Relaxed structures from a DFT study of the Al-terminated θ-CuAl2(110) / 8.2 Si atoms per nm² / Al2-terminated θ-CuAl2(110) junction

They can include metastable forms and reference structures, such as a clean host or a free molecule. Learned potentials proposed many of the starting structures, and made any amorphous part.

One of the parted halves (Al33Cu19Si4), relaxed in r2SCAN with the first 21 atoms held:
56
Lattice="8.357 0 0 -4.0471 7.3117 0 0 0 39" pbc="T T F"
Al 3.536 1.273 6.5
Al -0.599 3.71 6.5
Al 3.624 6.147 6.5
Cu 1.425 0.054 7.27
Cu -0.642 1.273 7.27
Cu 5.647 2.492 7.27
Cu 3.58 3.71 7.27
Cu 1.512 4.929 7.27
Cu -0.555 6.147 7.27
Al 5.603 0.054 8.041
Al 1.469 2.492 8.041
Al -2.666 4.929 8.041
Al 0 0 9.392
Al 2.85 0.109 9.392
Al 4.222 2.437 9.392
Al -1.285 2.546 9.392
Al 0.088 4.874 9.392
Al 2.937 4.983 9.392
Al 5.603 0.054 10.744
Al 1.469 2.492 10.744
Al -2.666 4.929 10.744
Cu 1.423 0.047 11.511
Cu -0.65 1.252 11.507
Cu 5.642 2.488 11.5
Cu 3.581 3.722 11.496
Cu 1.527 4.945 11.511
Cu -0.548 6.166 11.493
Al -0.592 3.716 12.094
Al 3.529 1.284 12.222
Al 3.619 6.143 12.302
Al 6.293 1.2 13.598
Al 0.803 1.337 13.599
Al 2.162 3.682 13.625
Al 5.02 3.775 13.588
Al -1.953 6.104 13.608
Al 0.868 6.17 13.646
Al -0.535 3.733 14.681
Al 3.535 1.276 14.885
Al 3.608 6.137 14.987
Cu 1.408 0.04 15.726
Cu -0.623 1.323 15.715
Cu 5.697 2.499 15.683
Cu 3.593 3.673 15.665
Cu -0.552 6.177 15.76
Cu 1.525 4.932 16.049
Al 5.604 0.085 16.336
Al -2.658 4.915 16.311
Al 1.521 2.429 16.401
Cu -0.63 3.612 17.089
Al 4.12 2.314 17.764
Si 3.329 4.83 17.779
Al 4.224 7.207 17.822
Si 2.439 0.378 17.951
Si 6.577 1.778 18.04
Al -0.064 5.795 18.178
Si 1.31 3.834 18.624

One of the parted halves (Al35Cu18Si), relaxed in r2SCAN with the first 27 atoms held:
54
Lattice="8.357 0 0 -4.0471 7.3117 0 0 0 39" pbc="T T F"
Cu 0.417 0.426 26.384
Cu 6.706 1.645 26.384
Cu 4.639 2.863 26.384
Cu 2.571 4.082 26.384
Cu 0.504 5.301 26.384
Cu -1.563 6.519 26.384
Al 2.528 1.645 27.155
Al -1.607 4.082 27.155
Al 2.615 6.519 27.155
Al 5.281 1.59 28.506
Al -0.226 1.699 28.506
Al 1.147 4.028 28.506
Al 3.996 4.136 28.506
Al -2.988 6.465 28.506
Al -0.138 6.574 28.506
Al 2.528 1.645 29.858
Al -1.607 4.082 29.858
Al 2.615 6.519 29.858
Cu 0.417 0.426 30.628
Cu 6.706 1.645 30.628
Cu 4.639 2.863 30.628
Cu 2.571 4.082 30.628
Cu 0.504 5.301 30.628
Cu -1.563 6.519 30.628
Al 4.595 0.426 31.399
Al 0.46 2.863 31.399
Al 4.683 5.301 31.399
Al -0.275 1.687 20.024
Al 1.068 4.104 20.036
Al 4.012 4.087 20.024
Al -2.881 6.431 20.037
Al 5.206 1.459 20.086
Si -0.189 6.485 20.085
Al 2.528 1.649 21.414
Al -1.622 4.055 21.391
Al 2.621 6.519 21.414
Cu 0.434 0.424 22.146
Cu 2.562 4.095 22.146
Cu 6.699 1.622 22.183
Cu 4.625 2.844 22.182
Cu 0.498 5.321 22.197
Cu -1.54 6.523 22.198
Al 0.451 2.865 22.894
Al 4.691 5.292 22.894
Al 4.602 0.435 22.954
Al 7.359 0.363 24.283
Al 1.846 0.493 24.284
Al 3.202 2.814 24.283
Al 6.061 2.911 24.285
Al -0.929 5.231 24.292
Al 1.939 5.364 24.284
Al 4.596 0.429 25.641
Al 0.46 2.861 25.606
Al 4.68 5.299 25.606

One of the parted halves (Al32Cu18Si4), relaxed in r2SCAN with the first 21 atoms held:
54
Lattice="8.357 0 0 -4.0471 7.3117 0 0 0 39" pbc="T T F"
Al 3.536 1.273 6.5
Al -0.599 3.71 6.5
Al 3.624 6.147 6.5
Cu 1.425 0.054 7.27
Cu -0.642 1.273 7.27
Cu 5.647 2.492 7.27
Cu 3.58 3.71 7.27
Cu 1.512 4.929 7.27
Cu -0.555 6.147 7.27
Al 5.603 0.054 8.041
Al 1.469 2.492 8.041
Al -2.666 4.929 8.041
Al 0 0 9.392
Al 2.85 0.109 9.392
Al 4.222 2.437 9.392
Al -1.285 2.546 9.392
Al 0.088 4.874 9.392
Al 2.937 4.983 9.392
Al 5.603 0.054 10.744
Al 1.469 2.492 10.744
Al -2.666 4.929 10.744
Cu 1.415 0.04 11.527
Cu -0.645 1.276 11.487
Cu 5.659 2.514 11.516
Cu 3.594 3.732 11.516
Cu 1.517 4.928 11.487
Cu -0.562 6.132 11.527
Al 3.543 1.285 12.071
Al -0.595 3.704 12.236
Al 3.617 6.148 12.237
Al 6.289 1.255 13.615
Al 0.788 1.362 13.585
Al 2.188 3.672 13.616
Al -2.009 6.044 13.626
Al 0.897 6.223 13.585
Al 4.964 3.695 13.739
Al 3.546 1.289 14.648
Al -0.642 3.72 14.917
Al 3.654 6.114 14.917
Cu -0.637 1.263 15.617
Cu 1.501 4.929 15.617
Cu 1.464 0.075 15.735
Cu -0.555 6.192 15.736
Cu 5.664 2.471 16.088
Cu 3.554 3.715 16.089
Al 1.381 2.529 16.323
Al 1.631 7.308 16.322
Al -2.665 4.931 16.375
Si 3.572 1.337 17.193
Al 8.281 0.024 17.822
Si -0.812 2.456 17.756
Al 0.147 4.818 17.822
Si 2.63 5.355 17.755
Si -1.617 6.706 18.076

One of the parted halves (Al36Cu19Si), relaxed in r2SCAN with the first 27 atoms held:
56
Lattice="8.357 0 0 -4.0471 7.3117 0 0 0 39" pbc="T T F"
Cu 0.417 0.426 26.384
Cu 6.706 1.645 26.384
Cu 4.639 2.863 26.384
Cu 2.571 4.082 26.384
Cu 0.504 5.301 26.384
Cu -1.563 6.519 26.384
Al 2.528 1.645 27.155
Al -1.607 4.082 27.155
Al 2.615 6.519 27.155
Al 5.281 1.59 28.506
Al -0.226 1.699 28.506
Al 1.147 4.028 28.506
Al 3.996 4.136 28.506
Al -2.988 6.465 28.506
Al -0.138 6.574 28.506
Al 2.528 1.645 29.858
Al -1.607 4.082 29.858
Al 2.615 6.519 29.858
Cu 0.417 0.426 30.628
Cu 6.706 1.645 30.628
Cu 4.639 2.863 30.628
Cu 2.571 4.082 30.628
Cu 0.504 5.301 30.628
Cu -1.563 6.519 30.628
Al 4.595 0.426 31.399
Al 0.46 2.863 31.399
Al 4.683 5.301 31.399
Al 3.163 1.574 19.181
Al -0.425 5.996 19.616
Si 5.721 2.254 19.81
Al -0.146 1.664 20.025
Al 1.3 3.834 19.986
Al 4.001 4.201 19.992
Al -3.081 6.52 19.966
Cu 4.633 0.481 20.897
Al -1.624 4.113 21.334
Al 2.701 6.473 21.389
Al 2.459 1.672 21.766
Cu 4.646 2.842 22.115
Cu 0.53 5.38 22.05
Cu -1.551 6.525 22.088
Cu 0.391 0.409 22.2
Cu 6.668 1.612 22.152
Cu 2.574 4.104 22.187
Al 0.377 2.933 22.886
Al 4.702 5.286 22.914
Al 4.621 0.399 23.261
Al -0.903 5.271 24.247
Al 7.347 0.358 24.293
Al 1.83 0.463 24.292
Al 3.211 2.827 24.286
Al 6.075 2.933 24.264
Al 1.926 5.345 24.277
Al 0.452 2.873 25.61
Al 4.689 5.297 25.613
Al 4.593 0.423 25.817
